Relaxed structures: In0.5Ga0.5As0.0625Sb0.9375/In0.8125Al0.1875As on In0.125Al0.875Sb(001)

Each layer is strained to the substrate's lattice, and an alloy is one quasirandom cell.

A superlattice of the two layers (Al5As26Ga12In31Sb22), relaxed in r2SCAN:
96
Lattice="8.7823 0 0 0 8.7823 0 0 0 36.4137" pbc="T T T"
Ga 0.003 4.401 0.715
Ga 4.391 4.405 0.728
Ga 4.313 0.012 0.828
In 0.078 8.778 0.801
Sb 2.198 4.347 2.225
Sb 6.59 4.386 2.195
As 2.302 0.07 2.312
Sb 6.486 8.78 2.315
Ga 2.248 2.14 3.747
In 2.243 6.662 3.84
In 6.561 2.233 3.95
In 6.545 6.541 3.948
Sb 0.161 2.178 5.393
Sb 4.249 2.273 5.513
Sb 0.03 6.607 5.54
Sb 4.361 6.493 5.664
In 4.35 0.039 7.202
In 0.051 0.05 7.197
In 0.056 4.346 7.165
Ga 4.323 4.338 7.182
Sb 6.486 4.289 8.733
Sb 6.592 0.108 8.849
Sb 2.286 4.386 8.861
Sb 2.2 8.779 8.971
Ga 2.222 2.225 10.4
Ga 6.548 2.223 10.402
Ga 2.23 6.551 10.412
In 6.552 6.566 10.413
Sb 0.007 2.278 11.853
Sb 4.369 2.191 11.955
Sb 0.113 6.507 11.973
Sb 4.273 6.612 12.075
Ga 0.048 4.348 13.475
Ga 4.355 4.359 13.482
In 0.126 0.048 13.568
Ga 4.262 0.057 13.57
Sb 6.595 4.379 14.903
Sb 6.482 0.006 15.005
Sb 2.201 4.276 15.039
As 2.306 0.133 15.125
Ga 2.249 2.133 16.646
In 6.547 6.551 16.645
In 2.243 6.665 16.558
In 6.559 2.225 16.671
Sb 0.096 2.148 18.216
Sb 0.024 6.629 18.242
Sb 4.317 2.284 18.33
Sb 4.368 6.487 18.357
In 0.013 4.392 19.885
In 4.408 8.774 19.943
Al 4.376 4.391 19.971
In 8.767 8.777 20.006
As 2.281 4.388 21.309
As 6.503 4.475 21.333
As 2.221 8.781 21.432
As 6.56 8.687 21.501
In 2.237 2.23 22.847
In 6.55 2.236 22.832
In 2.233 6.548 22.841
Al 6.553 6.538 22.806
As 8.674 6.568 24.151
As 8.781 2.2 24.251
As 4.504 6.474 24.268
As 4.398 2.296 24.372
Al 4.414 4.407 25.694
In 8.764 4.409 25.689
In 4.411 8.754 25.698
In 8.759 8.752 25.692
As 2.301 4.403 27.046
As 6.483 4.389 27.077
As 2.203 8.772 27.166
As 6.576 8.781 27.2
In 2.239 2.238 28.62
In 6.548 2.236 28.622
In 2.237 6.546 28.611
In 6.545 6.545 28.613
As 8.778 6.564 30.028
As 8.77 2.214 30.063
As 4.409 2.295 30.191
As 4.394 6.488 30.157
Al 4.414 4.413 31.537
In 8.752 8.76 31.51
In 8.743 4.409 31.551
In 4.412 8.763 31.559
As 2.304 4.398 32.847
As 2.177 -0.001 32.962
As 6.461 4.498 32.997
As 6.595 8.673 33.073
In 2.228 2.237 34.366
In 6.549 2.208 34.413
In 2.225 6.551 34.379
Al 6.547 6.571 34.44
As 0.016 2.293 35.815
As 8.71 6.494 35.757
As 4.367 2.182 35.921
As 4.45 6.613 35.864
